Relaxed crystal structures

Rb3AuSn4 (Pmmn), relaxed in PBE:
{"group": "Pmmn", "origin": 1, "cell": {"a": 7.258, "b": 13.462, "c": 6.713}, "sites": [["Au", "2a", 0, 0, 0.6869], ["Sn", "4f", 0.2181, 0, 0.0395], ["Sn", "4e", 0, 0.1162, 0.3336], ["Rb", "4e", 0, 0.2555, 0.8292], ["Rb", "2b", 0, 0.5, 0.4432]]}

RbSn (C2/c), relaxed in PBE:
{"group": "C2/c", "cell": {"a": 15.072, "b": 7.764, "c": 13.891, "beta": 116.24}, "sites": [["Rb", "8f", 0.3589, 0.6619, 0.3527], ["Rb", "8f", 0.6404, 0.9197, 0.4607], ["Sn", "8f", 0.429, 0.1772, 0.3019], ["Sn", "8f", 0.5884, 0.4408, 0.3583]]}

Rb4Sn9 (I4mm), relaxed in PBE:
{"group": "I4mm", "cell": {"a": 10.856, "c": 9.56}, "sites": [["Rb", "8d", 0.3074, 0, 0], ["Sn", "2a", 0, 0, 0.168], ["Sn", "8c", 0.1524, 0.1524, 0.3609], ["Sn", "8d", 0.1968, 0, 0.6205]]}

RbLiSn2 (Fd-3m), relaxed in PBE:
{"group": "Fd-3m", "origin": 2, "cell": {"a": 13.288}, "sites": [["Li", "16c", 0, 0, 0], ["Rb", "16d", 0.5, 0.5, 0.5], ["Sn", "32e", 0.2057, 0.2057, 0.2057]]}

Cs2Rb2Sn9 (Imm2), relaxed in PBE:
{"group": "Imm2", "cell": {"a": 11.14, "b": 10.952, "c": 9.677}, "sites": [["Rb", "4c", 0.3042, 0, 0.003], ["Cs", "4d", 0, 0.3091, 0.9993], ["Sn", "2a", 0, 0, 0.173], ["Sn", "8e", 0.1507, 0.149, 0.3629], ["Sn", "4c", 0.1872, 0, 0.6228], ["Sn", "4d", 0, 0.1997, 0.6149]]}

Rb2TlSn4 (I4mm), relaxed in PBE:
{"group": "I4mm", "cell": {"a": 10.705, "c": 10.946}, "sites": [["Rb", "8d", 0.3026, 0, 0.49], ["Tl", "2a", 0, 0, 0.3064], ["Tl", "2a", 0, 0, 0.6778], ["Sn", "8c", 0.1488, 0.1488, 0.1079], ["Sn", "8d", 0.208, 0, 0.8802]]}
